Relaxed surfaces of W7Mo (Im-3m)

Miller indices refer to the conventional cell with roughly a = 6.4 Å. A slab's termination, or an adsorbate's site, needn't be the most stable one. Unless it was free, the lattice is the bulk crystal's, which may come from another functional.

A (110) slab (2 Mo and 14 W atoms), relaxed in RPBE with the first 8 atoms held:
16
Lattice="5.5341 0 0 -1.8447 5.2176 0 0 0 21.5179" pbc="T T F"
W 0 0 6.206
W 2.767 0 6.208
W -0.922 2.609 6.208
Mo 1.845 2.609 6.19
W 0.922 1.304 8.379
W 3.689 1.304 8.379
W 0 3.913 8.379
W 2.767 3.913 8.379
Mo 0 0 10.649
W 1.845 2.609 10.647
W 2.767 0 10.651
W -0.922 2.609 10.651
W 0.922 1.304 12.825
W 3.687 1.306 12.833
W 0.002 3.912 12.833
W 2.767 3.913 12.825

A (110) slab with CO added as an adsorbate (1 C, 2 Mo, 1 O and 14 W atoms), relaxed in RPBE with the first 8 atoms held:
18
Lattice="5.5341 0 0 -1.8447 5.2176 0 0 0 21.5179" pbc="T T F"
W 0.922 1.304 6.203
W 3.686 1.307 6.194
W 0.003 3.911 6.194
W 2.767 3.914 6.203
Mo 0 0 8.379
W 2.767 0 8.379
W -0.922 2.609 8.379
W 1.845 2.609 8.379
W 3.685 1.305 10.594
W 0.004 3.915 10.64
W 0.92 1.294 10.682
W 2.755 3.909 10.683
W 5.482 0.011 12.83
W 2.796 0.045 12.917
Mo 1.87 2.561 12.857
W -0.897 2.657 12.884
C -0.074 3.81 14.289
O 0.558 4.645 15.017

A (110) slab with CO added as an adsorbate (1 C, 2 Mo, 1 O and 14 W atoms), relaxed in RPBE with the first 8 atoms held:
18
Lattice="5.5341 0 0 -1.8447 5.2176 0 0 0 21.5179" pbc="T T F"
W 0.922 1.304 6.203
W 3.686 1.307 6.194
W 0.003 3.911 6.194
W 2.767 3.914 6.203
Mo 0 0 8.379
W 2.767 0 8.379
W -0.922 2.609 8.379
W 1.845 2.609 8.379
W 3.684 1.293 10.639
W 0.015 3.918 10.635
W 0.901 1.318 10.678
W 2.783 3.903 10.665
W 5.527 0.016 12.835
W 0.937 5.201 12.796
Mo 1.817 2.599 12.851
W 4.588 2.621 12.938
C 3.774 3.138 14.725
O 3.37 3.377 15.806

A (110) slab with CO added as an adsorbate (1 C, 2 Mo, 1 O and 14 W atoms), relaxed in RPBE with the first 8 atoms held:
18
Lattice="5.5341 0 0 -1.8447 5.2176 0 0 0 21.5179" pbc="T T F"
W 0.922 1.304 6.203
W 3.686 1.307 6.194
W 0.003 3.911 6.194
W 2.767 3.914 6.203
Mo 0 0 8.379
W 2.767 0 8.379
W -0.922 2.609 8.379
W 1.845 2.609 8.379
W 0.921 1.311 10.641
W 2.767 3.891 10.615
W 3.689 1.294 10.671
W -0.018 3.908 10.681
W 2.795 0.02 12.794
W 0.002 0.082 12.881
Mo 1.892 2.654 12.899
W 4.544 2.709 12.917
C 0.418 1.437 14.252
O 0.481 2.59 14.81
